Relaxed surfaces of W8O25 (P-4)

Miller indices refer to the conventional cell with roughly a = 10.2 Å, c = 10.4 Å. A slab's termination, or an adsorbate's site, needn't be the most stable one. Unless it was free, the lattice is the bulk crystal's, which may come from another functional.

A (001) slab (50 O and 16 W atoms, net moment 2 μB), relaxed in r2SCAN:
66
Lattice="10.1598 0 0 0 10.1598 0 0 0 25.1733" pbc="T T F"
O 3.036 4.967 7.315
O 7.124 5.193 7.315
O 7.867 0.076 7.406
O 2.293 10.084 7.406
O 2.541 2.495 8.139
O 7.618 7.665 8.139
W 1.679 0.895 8.652
W 3.481 4.085 8.696
W 6.679 6.074 8.696
W 8.481 9.264 8.652
O 0 0 8.803
O 5.08 5.08 9.022
O 0.626 2.439 9.944
O 4.443 2.594 9.932
O 5.717 7.566 9.932
O 9.533 7.721 9.944
O 2.382 4.595 9.97
O 7.778 5.565 9.97
O 2.641 0.46 10.058
O 7.518 9.7 10.058
O 0 5.08 10.733
O 5.08 0 10.758
W 1.026 3.571 11.242
W 9.133 6.589 11.242
W 4.037 1.49 11.286
W 6.122 8.669 11.286
O 2.54 2.554 11.788
O 7.62 7.606 11.788
O 0 0 11.984
O 10.032 3.165 12.535
O 0.128 6.995 12.535
O 3.165 0.128 12.639
O 5.188 1.919 12.559
O 1.919 4.972 12.614
O 8.241 5.188 12.614
O 4.972 8.241 12.559
O 6.995 10.032 12.639
O 0 0 13.189
O 7.606 2.54 13.386
O 2.554 7.62 13.386
W 6.589 1.026 13.932
W 8.669 4.037 13.887
W 1.49 6.122 13.887
W 3.571 9.133 13.932
O 5.08 0 14.44
O 0 5.08 14.416
O 9.7 2.641 15.115
O 0.46 7.518 15.115
O 7.721 0.626 15.229
O 5.565 2.382 15.203
O 7.566 4.443 15.241
O 2.594 5.717 15.241
O 4.595 7.778 15.203
O 2.439 9.533 15.229
O 5.08 5.08 16.152
O 0 0 16.37
W 9.264 1.679 16.521
W 6.074 3.481 16.478
W 4.085 6.679 16.478
W 0.895 8.481 16.521
O 7.665 2.541 17.034
O 2.495 7.618 17.034
O 0.076 2.293 17.768
O 10.084 7.867 17.768
O 5.193 3.036 17.859
O 4.967 7.124 17.859

A (001) slab (50 O and 16 W atoms, net moment 2 μB), relaxed in r2SCAN with the first 24 atoms held:
66
Lattice="10.1598 0 0 0 10.1598 0 0 0 25.784" pbc="T T F"
O 0 0 10.744
O 5.08 5.08 10.721
W 9.086 1.469 11.283
W 6.154 3.615 11.279
W 4.006 6.545 11.279
W 1.074 8.691 11.283
O 7.619 2.542 11.838
O 2.541 7.618 11.838
O 8.256 0.084 12.595
O 0.084 1.904 12.576
O 4.997 3.184 12.574
O 6.975 4.997 12.596
O 3.184 5.163 12.596
O 5.163 6.975 12.574
O 10.076 8.256 12.576
O 1.904 10.076 12.595
O 2.542 2.541 13.333
O 7.618 7.619 13.333
W 1.469 1.074 13.887
W 3.615 4.006 13.892
W 6.545 6.154 13.892
W 8.691 9.086 13.887
O 0 0 14.426
O 5.08 5.08 14.449
O 7.25 0.019 7.364
O 2.167 5.102 7.363
O 7.993 5.058 7.363
O 2.909 10.141 7.364
O 7.619 2.54 8.134
O 2.541 7.62 8.134
W 6.715 0.951 8.676
W 8.527 4.126 8.677
W 1.633 6.034 8.677
W 3.445 9.208 8.676
O 5.08 0 8.92
O 0 5.08 8.922
O 7.733 0.466 10.025
O 5.755 2.476 9.96
O 9.486 2.601 9.959
O 7.51 4.614 10.026
O 2.65 5.545 10.026
O 0.674 7.558 9.959
O 4.405 7.683 9.96
O 2.427 9.694 10.025
O 4.615 2.651 15.137
O 5.544 7.509 15.137
O 2.608 0.672 15.203
O 0.46 2.406 15.167
O 2.483 4.412 15.218
O 7.677 5.748 15.218
O 9.7 7.753 15.167
O 7.552 9.488 15.203
O 0 5.08 16.158
O 5.08 0 16.255
W 4.133 1.638 16.493
W 0.968 3.469 16.474
W 9.192 6.691 16.474
W 6.027 8.522 16.493
O 2.547 2.536 17.026
O 7.613 7.623 17.026
O 0 0 17.539
O 5.072 2.179 17.799
O 0.056 3.013 17.831
O 10.104 7.147 17.831
O 5.088 7.981 17.799
O 0 0 18.744

A (111) slab (100 O and 32 W atoms, net moment 4 μB), relaxed in r2SCAN with the first 54 atoms held:
132
Lattice="14.3682 0 0 7.1841 12.6832 0 0 0 28.8957" pbc="T T F"
O 8.583 3.928 11.797
O 15.766 3.927 11.799
O 7.184 6.201 11.801
O 14.368 6.198 11.805
O 12.175 10.27 11.797
O 19.36 10.271 11.798
O 10.778 12.542 11.805
O 17.958 12.543 11.803
O 5.903 3.881 11.906
O 13.087 3.879 11.907
O 9.492 10.222 11.905
O 16.678 10.222 11.907
O 7.184 2.012 13.283
O 14.368 1.993 13.27
O 9.377 6.099 13.291
O 16.562 6.101 13.29
O 10.776 8.353 13.283
O 17.96 8.354 13.284
O 12.969 12.441 13.29
O 20.147 12.437 13.293
O 4.875 6.016 13.374
O 12.058 6.015 13.373
O 8.471 12.355 13.38
O 15.65 12.357 13.374
W 6.907 0.535 14.447
W 14.089 0.53 14.447
W 10.5 6.876 14.447
W 17.683 6.878 14.449
O 14.368 4.286 14.846
O 1.282 1.395 15.52
O 8.466 1.396 15.522
O 14.368 5.279 15.529
O 4.874 7.738 15.521
O 12.06 7.736 15.522
O 5.785 1.311 15.605
O 12.97 1.313 15.604
O 3.59 5.4 15.612
O 10.778 5.4 15.612
O 9.378 7.652 15.605
O 16.561 7.653 15.606
O 7.183 11.739 15.613
O 14.369 11.741 15.61
O 2.31 3.53 16.989
O 9.494 3.531 16.989
O 5.902 9.873 16.989
O 13.081 9.877 16.984
O 3.592 1.211 17.092
O 10.776 1.212 17.092
O 4.991 3.483 17.097
O 12.175 3.483 17.098
O 7.184 7.553 17.092
O 14.368 7.572 17.105
O 8.583 9.824 17.098
O 15.773 9.826 17.093
O 7.035 4.638 7.178
O 10.644 10.969 7.178
O 17.801 11.001 7.188
O 7.17 8.19 8.448
W 7.122 4.655 8.875
W 10.718 10.987 8.876
W 17.89 11.013 8.886
O 7.108 9.13 9.202
O 8.601 5.542 9.545
O 19.351 11.909 9.53
O 7.199 2.995 9.604
O 5.728 5.474 9.594
O 15.753 5.584 9.577
O 10.803 9.316 9.602
O 18.015 9.357 9.584
O 9.288 11.752 9.581
O 16.471 11.808 9.644
O 12.168 11.895 9.553
O 14.333 2.974 9.703
O 1.419 1.117 11.149
O 5.869 1.298 11.119
O 3.615 5.21 11.148
O 10.828 5.328 11.117
O 9.452 7.624 11.123
O 16.765 7.601 11.085
O 8.569 1.217 11.19
O 13.065 1.215 11.152
W 16.129 5.846 11.214
O 5.038 7.53 11.192
O 12.159 7.549 11.17
O 7.159 11.551 11.189
O 14.337 11.615 11.191
W 14.652 2.588 11.339
W 8.96 5.946 11.411
W 19.729 12.244 11.441
W 12.549 12.309 11.442
W 7.455 2.556 11.568
W 18.222 8.823 11.564
W 11.036 8.921 11.552
W 5.285 5.565 11.731
W 16.101 11.897 11.721
W 8.871 11.961 11.711
W 12.573 5.586 11.787
W 1.803 1.824 17.118
W 8.935 1.78 17.144
W 12.567 8.134 17.134
W 5.265 8.142 17.2
W 7.382 11.234 17.396
W 3.834 4.848 17.603
W 11.011 4.793 17.64
W 8.937 7.877 17.558
W 14.616 11.173 17.637
O 9.461 6.192 17.749
O 17.972 8.579 17.742
O 8.588 12.537 17.713
W 5.361 1.62 17.785
W 12.526 1.6 17.751
O 14.478 2.101 17.839
O 7.279 2.188 17.835
O 16.716 6.228 17.79
O 5.004 6.295 17.751
O 12.15 6.283 17.775
W 16.113 7.943 17.767
O 10.806 8.477 17.756
O 20.32 12.5 17.793
O 13.138 12.576 17.79
O 15.793 12.642 17.79
O 3.6 4.396 19.228
O 10.777 4.408 19.275
O 5.708 8.335 19.339
O 14.394 10.723 19.258
O 7.237 10.762 19.339
O 12.157 1.834 19.38
O 4.962 1.855 19.409
O 8.579 8.192 19.411
O 15.747 8.204 19.4
W 7.106 9.111 20.08
O 6.995 9.137 21.773

A (201) slab (150 O and 48 W atoms, net moment 6 μB), relaxed in r2SCAN with the first 74 atoms held:
198
Lattice="10.1598 0 0 0 23.2428 0 0 0 28.596" pbc="T T F"
O 0 4.157 11.691
O 5.08 15.777 11.691
O 4.436 10.667 11.939
O 9.516 22.288 11.941
O 0.644 10.596 12.086
O 5.724 22.216 12.088
O 5.08 5.504 12.346
W 4.006 8.996 12.414
O 0 17.146 12.356
W 9.086 20.615 12.409
O 10.077 1.662 12.586
O 2.457 4.559 12.603
O 4.998 13.282 12.586
O 7.539 16.18 12.602
O 7.621 0.695 12.835
W 1.074 3.016 12.767
O 2.539 12.318 12.832
W 6.154 14.635 12.765
O 3.184 7.207 13.082
O 8.256 18.83 13.081
O 6.975 7.134 13.23
O 1.904 18.757 13.232
O 2.538 2.043 13.489
O 7.621 13.666 13.487
W 3.615 5.536 13.555
W 8.691 17.161 13.558
O 5.162 1.098 13.745
O 2.623 9.823 13.728
O 0.083 12.72 13.746
O 7.703 21.442 13.728
W 1.465 11.176 13.908
W 6.546 22.795 13.907
O 5.08 8.857 13.976
O 0 20.458 13.965
O 4.435 3.746 14.224
O 9.516 15.369 14.223
O 0.644 3.674 14.374
O 5.725 15.295 14.372
O 0 10.205 14.631
O 5.08 21.825 14.63
W 4.006 2.074 14.698
W 9.086 13.699 14.698
O 4.997 6.362 14.87
O 7.537 9.259 14.888
O 10.076 17.978 14.877
O 2.456 20.879 14.887
W 6.154 7.715 15.05
O 2.542 5.398 15.118
O 7.618 17.019 15.119
W 1.074 19.331 15.051
O 0 22.96 15.182
O 3.185 0.285 15.366
O 8.264 11.907 15.367
O 6.975 0.213 15.514
O 1.896 11.835 15.514
O 0 0.801 15.709
O 7.619 6.743 15.77
W 8.694 10.237 15.841
O 2.541 18.363 15.774
W 3.614 21.856 15.839
O 2.62 2.901 16.013
O 0.084 5.8 16.022
O 7.703 14.523 16.013
O 5.163 17.42 16.03
W 1.469 4.258 16.194
W 6.545 15.876 16.193
O 5.08 1.935 16.26
O 0 13.558 16.26
O 9.516 8.446 16.51
O 4.436 20.068 16.508
O 5.724 8.374 16.657
O 0.644 19.997 16.655
O 0 3.304 16.925
O 5.08 14.905 16.915
O 3.902 0.066 6.952
O 8.905 11.715 6.98
O 5.353 4.943 7.094
O 0.263 16.569 7.102
O 0.089 7.482 7.652
O 5.157 19.106 7.652
O 7.569 6.73 7.826
O 2.478 18.357 7.833
O 7.231 14.091 8.008
O 2.243 2.575 8.065
W 6.412 5.41 8.337
O 8.226 9.228 8.295
W 1.322 17.033 8.345
O 3.147 20.861 8.294
W 8.581 11.002 8.483
W 3.511 22.632 8.455
O 1.822 9.622 8.79
O 6.873 21.261 8.773
O 7.512 4.057 8.891
W 9.069 7.549 8.855
O 2.435 15.69 8.889
W 3.979 19.17 8.857
O 2.073 0.213 9.191
O 10.083 3.273 9.212
O 4.996 14.898 9.214
O 7.178 11.803 9.302
W 1.312 2.017 9.379
W 6.363 13.595 9.388
O 9.389 5.835 9.613
O 9.974 11.171 9.577
O 4.311 17.465 9.618
O 4.866 22.802 9.6
O 5.52 5.909 9.793
O 9.956 14.326 9.829
O 0.435 17.538 9.804
O 9.958 0.845 9.925
O 4.854 12.456 9.899
O 10.011 8.472 10.208
O 4.928 20.099 10.21
W 8.87 4.19 10.344
W 3.807 15.808 10.337
W 1.149 9.841 10.362
O 2.372 11.515 10.369
W 6.221 21.465 10.354
O 7.456 23.136 10.364
O 7.568 7.497 10.483
O 2.482 19.127 10.481
O 8.182 2.511 10.912
O 2.007 2.585 10.91
O 3.104 14.136 10.909
O 7.076 14.225 10.887
O 0.042 14.211 11.004
O 2.548 8.916 11.229
O 7.626 20.548 11.218
W 8.681 0.757 11.264
W 3.588 12.383 11.278
O 7.62 5.056 11.44
O 5.17 8.029 11.436
O 2.538 16.681 11.442
O 0.091 19.659 11.437
W 6.508 6.59 11.601
W 1.438 18.199 11.601
O 7.478 2.414 17.012
W 9.036 6.805 16.985
W 3.95 18.384 16.95
O 10.155 11.009 17.145
W 6.187 0.687 17.24
O 2.448 14.051 17.248
O 5.046 22.596 17.17
W 1.169 12.333 17.294
O 7.691 10.142 17.415
O 2.572 21.81 17.417
O 7.993 20.063 17.554
O 8.328 4.94 17.711
O 3.299 16.667 17.732
O 1.893 4.86 17.832
O 2.915 8.682 17.773
O 6.986 16.522 17.798
W 8.658 3.213 18.002
O 7.547 23.225 18.143
O 2.504 11.581 18.173
W 3.707 14.913 18.166
O 7.769 7.596 18.265
O 2.658 19.255 18.261
O 0.045 6.565 18.533
O 0.105 22.144 18.513
O 5.384 10.635 18.623
O 5.078 18.476 18.626
W 1.617 20.69 18.587
W 6.729 9.084 18.675
O 5.516 1.546 18.895
O 9.435 1.656 18.909
O 0.455 13.141 18.939
O 4.386 13.293 18.944
O 3.409 6.308 19.244
O 0.112 19.552 19.22
W 8.497 19.842 19.157
W 1.563 6.039 19.437
O 5.241 8.125 19.378
W 3.379 8.296 19.353
O 5.109 15.784 19.446
W 5.995 17.332 19.637
W 9.215 23.145 19.606
O 7.65 3.376 19.707
W 4.296 11.586 19.738
O 2.486 15.038 19.773
O 7.726 18.31 19.771
O 8.209 21.404 20.046
O 7.467 9.558 20.117
O 2.192 21.197 20.095
O 1.731 7.745 20.228
O 3.407 9.911 20.246
W 6.547 2.048 20.33
W 1.482 13.656 20.384
O 0.148 10.23 20.524
O 1.165 4.901 20.635
O 7.593 0.677 20.757
O 2.646 12.374 20.814
O 0.016 23.235 20.987
O 5.31 11.796 21.067
O 10.014 11.204 21.171
O 5.589 17.717 21.238
O 5.619 2.537 21.661
O 0.549 14.151 21.715
